Relaxed point defects in InCu2O4 (C2/m)

Each is one defect in a periodic cell, named by the atoms that it adds and removes. Nearby atoms may have rearranged, and its site needn't be the most stable one. Unless it was free, the lattice is the bulk crystal's, which may come from another functional.

One O vacancy (Cu24In12O47, net moment 0.1 μB), relaxed in r2SCAN:
83
Lattice="-0.8036 -8.6082 5.5141 0 17.2164 0 -10.307 0 0.8312" pbc="T T T"
In -5.147 1.436 0.48
In -5.174 4.283 0.457
In -5.174 12.934 0.457
In -5.147 15.781 0.48
O -1.275 7.258 0.899
O -1.275 9.958 0.899
O -1.177 4.35 1.022
O -1.177 12.866 1.022
O -1.18 -1.392 1.105
O -1.18 1.392 1.105
In -10.083 8.608 1.112
Cu -2.48 8.608 1.428
O -6.337 5.778 1.545
O -6.337 11.438 1.545
O -6.339 0 1.594
Cu -2.353 0 1.571
Cu -2.432 5.754 1.645
O -6.314 8.608 1.589
Cu -2.432 11.462 1.645
O -6.309 2.835 1.658
Cu -2.363 2.918 1.708
Cu -2.363 14.298 1.708
O -6.309 14.381 1.658
O -3.643 7.254 1.833
O -3.643 9.962 1.833
O -3.666 4.309 1.94
O -3.666 12.907 1.94
O -3.553 -1.325 2.001
O -3.553 1.325 2.001
Cu -7.568 -1.443 2.074
Cu -7.568 1.443 2.074
Cu -7.591 4.329 2.118
Cu -7.494 7.154 2.068
Cu -7.494 10.063 2.068
Cu -7.591 12.887 2.118
O -8.815 5.837 2.205
O -8.815 11.38 2.205
O -8.759 0 2.264
O -8.805 2.838 2.319
O -8.805 14.378 2.319
O -8.588 8.608 2.516
O -2.334 -5.839 3.945
O -2.36 -2.877 3.854
Cu -3.75 -1.561 3.908
Cu -3.75 1.561 3.908
O -2.36 2.877 3.854
O -2.334 5.839 3.945
O -2.336 8.608 3.982
Cu -3.576 -4.35 4.182
Cu -3.576 4.35 4.182
Cu -3.532 7.202 4.281
Cu -3.532 10.014 4.281
O -7.487 -4.386 4.439
O -7.529 -1.368 4.419
O -7.529 1.368 4.419
O -7.487 4.386 4.439
O -7.462 7.097 4.491
O -7.462 10.119 4.491
Cu -8.726 -2.87 4.585
O -4.689 0 4.626
Cu -8.726 2.87 4.585
Cu -8.7 -5.743 4.714
Cu -8.755 0 4.663
Cu -8.7 5.743 4.714
Cu -8.661 8.608 4.657
O -4.833 -2.944 4.839
O -4.833 2.944 4.839
O -4.714 8.608 4.845
O -4.696 -5.838 4.885
O -4.696 5.838 4.885
O -9.944 -4.352 5.108
O -9.944 4.352 5.108
O -9.918 7.139 5.14
O -9.918 10.078 5.14
O -10.008 -1.335 5.156
O -10.008 1.335 5.156
In -0.86 -2.856 5.346
In -0.86 2.856 5.346
In -0.822 -5.735 5.485
In -0.822 5.735 5.485
In -5.949 -1.422 5.841
In -5.949 1.422 5.841
In -11.065 8.608 6.277
